Relaxed surfaces of GaTe (P63/mmc)

Miller indices refer to the conventional cell with roughly a = 4.1 Å, c = 17.5 Å. A slab's termination, or an adsorbate's site, needn't be the most stable one. Unless it was free, the lattice is the bulk crystal's, which may come from another functional.

A (0001) slab with O added as an adsorbate (12 Ga, 1 O and 12 Te atoms), relaxed in RPBE with the first 18 atoms held:
25
Lattice="0 6.9712 0 -6.0372 3.4856 0 0 0 27.5046" pbc="T T F"
Te -2.012 1.162 4.469
Te -4.025 4.647 4.469
Te 0 4.647 4.469
Ga -4.025 2.324 5.811
Ga 0 2.324 5.811
Ga -2.012 5.809 5.811
Ga -4.025 2.324 8.297
Ga 0 2.324 8.297
Ga -2.012 5.809 8.297
Te -2.012 1.162 9.64
Te -4.025 4.647 9.64
Te 0 4.647 9.64
Te -4.025 2.324 15.365
Te 0 2.324 15.365
Te -2.012 5.809 15.365
Ga -2.012 1.162 16.707
Ga -4.025 4.647 16.707
Ga 0 4.647 16.707
Ga -4.047 4.655 19.157
Ga -6.015 8.139 19.158
Ga -2.009 1.327 19.27
Te -4.143 2.41 20.533
Te -5.914 5.897 20.533
Te -2.012 5.227 20.796
O -1.992 7.17 20.801

A (0001) slab with O added as an adsorbate (12 Ga, 1 O and 12 Te atoms), relaxed in RPBE with the first 18 atoms held:
25
Lattice="0 6.9712 0 -6.0372 3.4856 0 0 0 27.5046" pbc="T T F"
Te -2.012 1.162 4.469
Te -4.025 4.647 4.469
Te 0 4.647 4.469
Ga -4.025 2.324 5.811
Ga 0 2.324 5.811
Ga -2.012 5.809 5.811
Ga -4.025 2.324 8.297
Ga 0 2.324 8.297
Ga -2.012 5.809 8.297
Te -2.012 1.162 9.64
Te -4.025 4.647 9.64
Te 0 4.647 9.64
Te -4.025 2.324 15.365
Te 0 2.324 15.365
Te -2.012 5.809 15.365
Ga -2.012 1.162 16.707
Ga -4.025 4.647 16.707
Ga 0 4.647 16.707
Ga -3.897 4.57 19.196
Ga -0.003 4.796 19.195
Ga -2.145 8.056 19.202
Te -6.034 5.811 20.262
Te -2.015 5.805 20.64
Te -4.03 9.293 20.64
O -6 5.834 22.118

A (0001) slab with CO added as an adsorbate (1 C, 12 Ga, 1 O and 12 Te atoms), relaxed in RPBE with the first 18 atoms held:
26
Lattice="0 6.9712 0 -6.0372 3.4856 0 0 0 27.5046" pbc="T T F"
Te -2.012 1.162 4.469
Te -4.025 4.647 4.469
Te 0 4.647 4.469
Ga -4.025 2.324 5.811
Ga 0 2.324 5.811
Ga -2.012 5.809 5.811
Ga -4.025 2.324 8.297
Ga 0 2.324 8.297
Ga -2.012 5.809 8.297
Te -2.012 1.162 9.64
Te -4.025 4.647 9.64
Te 0 4.647 9.64
Te -4.025 2.324 15.365
Te 0 2.324 15.365
Te -2.012 5.809 15.365
Ga -2.012 1.162 16.707
Ga -4.025 4.647 16.707
Ga 0 4.647 16.707
Ga -4.024 4.647 19.193
Ga 0 4.648 19.193
Ga -2.013 8.133 19.193
Te -4.025 2.324 20.537
Te 0 2.324 20.534
Te -2.012 5.809 20.536
C -5.946 5.818 25.151
O -5.961 6.894 25.527

A (21-33) slab (36 Ga and 36 Te atoms), relaxed in r2SCAN+rVV10:
72
Lattice="10.7629 0 0 0.7688 17.449 0 0 0 25.8739" pbc="T T F"
Te 2.139 12.227 6.936
Ga 5.073 3.445 7.014
Te 9.207 9.385 7.281
Te 7.81 3.153 7.964
Te 4.002 0.848 8.166
Ga 4.288 11.941 8.203
Te 9.195 14.495 8.35
Ga 11.06 10.612 8.522
Te 5.328 9.596 8.553
Ga 1.747 1.767 8.905
Ga 11.113 12.941 9.008
Te 4.007 5.286 9.215
Ga 7.826 10.424 9.22
Ga 1.75 4.134 9.435
Te 11.517 17.426 9.478
Te 5.34 13.878 9.56
Ga 7.829 12.798 9.781
Ga 8.598 1.469 9.895
Te 1.628 8.875 9.983
Ga 8.61 3.762 10.463
Ga 4.661 1.326 10.714
Te 10.687 5.382 10.742
Ga 3.84 10.078 10.772
Te 7.608 17.259 10.897
Te 1.596 13.858 11.132
Ga 4.651 3.698 11.271
Te 8.462 8.773 11.29
Ga 3.831 12.459 11.323
Ga 0.699 0.989 11.946
Te 6.877 4.927 12.044
Ga 10.852 9.768 11.997
Te 3.817 17.148 12.142
Te 8.486 13.41 12.351
Ga 0.696 3.401 12.495
Te 4.662 8.37 12.612
Ga 10.851 12.166 12.563
Ga 7.599 0.71 13.311
Te 3.026 4.506 13.262
Ga 6.992 9.475 13.378
Te 10.734 16.915 13.523
Te 4.639 13.178 13.732
Te 0.81 7.949 13.829
Ga 7.598 3.109 13.877
Ga 6.989 11.887 13.928
Ga 3.856 0.417 14.551
Te 9.988 4.104 14.584
Ga 3.037 9.179 14.603
Te 6.861 16.467 14.742
Te 0.848 13.066 14.977
Ga 3.848 2.799 15.102
Te 7.764 7.494 15.132
Ga 3.027 11.55 15.16
Ga 9.841 9.115 15.411
Te 6.06 4.002 15.891
Ga 9.852 11.408 15.979
Ga 10.621 0.078 16.093
Te 3.117 16.448 16.314
Ga 5.938 8.742 16.439
Te 7.702 12.899 16.396
Ga 10.625 2.452 16.654
Te 3.681 7.59 16.659
Ga 8.106 17.385 16.865
Ga 5.941 11.109 16.969
Te 2.36 3.28 17.321
Ga 7.391 2.265 17.352
Te 10.024 15.83 17.524
Ga 3.4 0.936 17.671
Te 3.686 12.029 17.708
Te 10.641 9.724 17.91
Te 9.244 3.492 18.593
Te 5.549 0.65 18.938
Ga 2.615 9.431 18.86

A (10-16) slab (20 Ga and 20 Te atoms), relaxed in r2SCAN+rVV10 with the first 16 atoms held:
40
Lattice="4.068 0 0 0 27.1169 0 0 0 25.4705" pbc="T T F"
Ga 0 6.909 10.739
Te 2.034 8.613 10.985
Ga 2.034 2.643 11.054
Te 2.034 0.023 11.544
Te 2.034 21.256 11.72
Ga 2.034 18.636 12.21
Te 2.034 12.666 12.279
Ga 0 14.37 12.525
Ga 2.034 4.163 12.945
Te 0 5.867 13.191
Ga 0 27.013 13.261
Te 0 24.394 13.75
Te 0 18.51 13.927
Ga 0 15.89 14.417
Te 0 9.92 14.486
Ga 2.034 11.624 14.732
Te 2.034 6.105 7.293
Te 0 9.947 7.349
Ga 2.034 22.489 7.735
Te 2.034 18.194 7.812
Ga 2.034 8.693 8.27
Ga 0 19.762 8.439
Ga 0 5.45 8.834
Te 0 23.952 9.07
Te 0 2.801 9.325
Te 0 15.404 10.03
Ga 0 21.572 10.074
Ga 2.034 17.068 10.336
Ga 0 1.465 15.135
Te 2.034 3.129 15.441
Ga 2.034 24.077 15.397
Te 2.034 15.732 16.146
Te 2.034 21.697 16.4
Ga 2.034 13.083 16.636
Ga 2.034 25.887 17.031
Ga 0 9.84 17.2
Te 0 0.339 17.659
Ga 0 23.161 17.735
Te 2.034 8.586 18.121
Te 0 12.428 18.177

A (10-13) slab (16 Ga and 16 Te atoms), relaxed in r2SCAN+rVV10 with the first 10 atoms held:
32
Lattice="4.068 0 0 2.034 20.0054 0 0 0 26.1051" pbc="T T F"
Ga 2.034 18.437 10.952
Ga 4.068 4.823 12.162
Te 4.068 18.886 12.614
Ga 4.068 14.515 12.661
Te 2.034 12.826 12.993
Te 2.034 8.573 13.112
Ga 4.068 6.883 13.444
Te 4.068 2.513 13.491
Ga 4.068 16.576 13.943
Ga 2.034 2.962 15.154
Te 2.034 10.181 6.022
Ga 4.068 9.303 7.294
Te 4.068 6.585 7.457
Ga 2.034 1.828 8.286
Te 4.068 0.059 8.963
Ga 2.034 6.662 9.136
Te 4.068 10.26 9.843
Te 4.068 14.497 9.884
Ga 2.034 16.121 10.268
Te 2.034 4.358 10.51
Ga 2.034 8.691 10.451
Te 2.034 17.04 15.595
Ga 2.034 12.707 15.654
Ga 2.034 5.277 15.837
Te 4.068 6.902 16.221
Te 4.068 11.138 16.262
Ga 2.034 14.736 16.969
Te 2.034 1.334 17.142
Ga 2.034 19.57 17.819
Te 4.068 14.814 18.648
Ga 4.068 12.095 18.812
Te 2.034 11.218 20.083

A (21-33) slab (36 Ga and 36 Te atoms), relaxed in r2SCAN+rVV10 with the first 31 atoms held:
72
Lattice="10.7629 0 0 0.7688 17.449 0 0 0 25.782" pbc="T T F"
Ga 3.844 10.102 10.659
Ga 4.613 1.327 10.875
Te 10.763 5.118 10.854
Te 6.919 -0.001 11.019
Te 1.538 13.792 11.071
Te 8.457 8.673 11.235
Ga 3.844 12.464 11.214
Ga 4.613 3.689 11.43
Ga 10.763 9.797 11.955
Ga 0.769 1.022 12.171
Te 6.919 4.813 12.151
Te 3.844 17.144 12.315
Te 8.457 13.487 12.367
Te 4.613 8.368 12.531
Ga 10.763 12.159 12.51
Ga 0.769 3.384 12.727
Ga 6.919 9.492 13.251
Te 3.075 4.508 13.447
Ga 7.688 0.717 13.467
Te 10.763 16.839 13.611
Te 4.613 13.182 13.663
Te 0.769 8.063 13.827
Ga 6.919 11.854 13.807
Ga 7.688 3.079 14.023
Ga 3.075 9.188 14.547
Te 9.994 4.203 14.743
Ga 3.844 0.412 14.763
Te 6.919 16.534 14.907
Te 0.769 12.877 14.959
Te 7.688 7.759 15.123
Ga 3.075 11.55 15.103
Te 2.141 12.194 6.886
Te 7.182 1.624 7.164
Te 9.173 9.426 7.203
Ga 6.286 3.883 7.935
Ga 4.307 11.922 8.132
Te 7.813 5.859 8.274
Te 9.137 14.47 8.29
Te 3.894 0.452 8.451
Te 5.346 9.571 8.48
Ga 11.06 10.593 8.45
Ga 11.061 12.922 8.931
Ga 1.727 1.51 8.988
Te 4.086 5.121 9.144
Ga 7.833 10.398 9.218
Ga 1.803 3.885 9.43
Ga 8.338 1.699 9.522
Te 5.345 13.875 9.487
Te 10.494 0.116 9.72
Ga 7.826 12.788 9.793
Te 1.593 8.884 9.969
Ga 8.456 4.049 10.112
Ga 3.838 2.751 15.345
Ga 9.844 9.172 15.456
Te 6.11 4.013 16.032
Ga 10.75 0.066 16.103
Ga 9.735 11.401 16.072
Te 7.611 12.92 16.319
Te 3.159 16.431 16.429
Ga 5.828 8.865 16.503
Te 3.642 7.59 16.625
Ga 10.735 2.489 16.685
Ga 8.364 17.437 16.89
Ga 5.826 11.219 17.033
Ga 7.573 2.367 17.416
Te 2.373 3.359 17.423
Te 10.129 15.823 17.626
Te 3.554 12.121 17.681
Te 10.561 9.717 17.997
Ga 1.698 0.76 18.694
Te 9.374 3.473 18.743
Ga 2.565 9.468 18.84

A (11-23) slab (24 Ga and 24 Te atoms), relaxed in r2SCAN+rVV10:
48
Lattice="7.046 0 0 3.523 18.0484 0 0 0 26.4601" pbc="T T F"
Te 1.23 0.855 7.057
Te 2.293 9.614 7.909
Ga 6.295 1.881 8.191
Te 1.24 5.708 8.729
Ga 6.313 4.186 9.002
Te 4.577 0.141 9.077
Ga 4.27 10.621 9.073
Ga 2.278 1.474 9.4
Te 9.311 14.41 9.607
Te 5.963 8.847 9.936
Ga 4.261 12.923 9.888
Ga 2.28 3.778 10.202
Ga 8.276 10.163 10.262
Te 4.597 4.998 10.783
Te 4.66 17.67 11.007
Ga 8.275 12.469 11.073
Ga 5.796 0.741 11.423
Te 5.978 13.725 11.663
Te 2.388 8.328 11.883
Ga 5.796 3.048 12.233
Ga 4.768 9.465 12.295
Te 1.126 4.212 12.613
Te 8.178 16.981 12.984
Ga 4.771 11.77 13.106
Ga 2.275 0.089 13.354
Te 9.437 12.927 13.476
Te 5.92 7.647 13.847
Ga 2.278 2.395 14.165
Ga 8.296 8.812 14.227
Te 4.658 3.531 14.577
Te 4.591 16.182 14.797
Ga 8.296 11.118 15.037
Ga 9.34 17.439 15.387
Te 5.909 12.238 15.453
Te 2.449 6.861 15.677
Ga 5.816 1.696 16.198
Ga 4.766 8.082 16.258
Te 1.083 3.012 16.524
Ga 6.308 16.985 16.573
Te 8.304 15.498 16.853
Ga 4.768 10.385 17.06
Ga 2.776 1.238 17.387
Te 2.469 11.718 17.383
Ga 7.779 7.673 17.458
Te 5.806 6.151 17.731
Ga 7.797 9.979 18.269
Te 4.753 2.245 18.551
Te 5.816 11.004 19.403

A (11-22) slab (24 Ga and 24 Te atoms), relaxed in r2SCAN+rVV10:
48
Lattice="7.046 0 0 0 17.466 0 0 0 25.302" pbc="T T F"
Te 1.239 1.226 6.985
Te 2.284 9.959 6.985
Ga 6.31 2.34 8.051
Ga 4.259 11.073 8.051
Te 1.265 6.171 8.196
Te 2.258 14.904 8.196
Ga 6.324 4.709 8.633
Ga 4.245 13.442 8.633
Te 4.612 0.665 9.084
Te 5.957 9.398 9.084
Ga 2.3 2.009 9.272
Ga 1.223 10.742 9.272
Ga 2.297 4.384 9.849
Ga 1.226 13.117 9.849
Te 4.599 5.685 10.318
Te 5.97 14.418 10.318
Te 1.145 0.345 11.069
Te 2.378 9.078 11.069
Ga 5.811 1.515 11.369
Ga 4.757 10.248 11.369
Ga 5.804 3.887 11.947
Ga 4.765 12.62 11.947
Te 1.14 5.074 12.201
Te 2.383 13.807 12.201
Te 5.906 8.602 13.101
Te 4.663 17.335 13.101
Ga 2.281 1.056 13.355
Ga 1.242 9.789 13.355
Ga 2.289 3.428 13.933
Ga 1.234 12.161 13.933
Te 4.668 4.598 14.233
Te 5.901 13.331 14.233
Te 2.447 7.991 14.984
Te 1.076 16.724 14.984
Ga 5.82 0.559 15.453
Ga 4.748 9.292 15.453
Ga 5.823 2.934 16.03
Ga 4.746 11.667 16.03
Te 1.089 4.278 16.218
Te 2.434 13.011 16.218
Ga 2.801 0.234 16.669
Ga 0.722 8.967 16.669
Te 5.781 7.505 17.106
Te 4.788 16.238 17.106
Ga 2.787 2.603 17.251
Ga 0.736 11.336 17.251
Te 4.762 3.717 18.317
Te 5.807 12.45 18.317
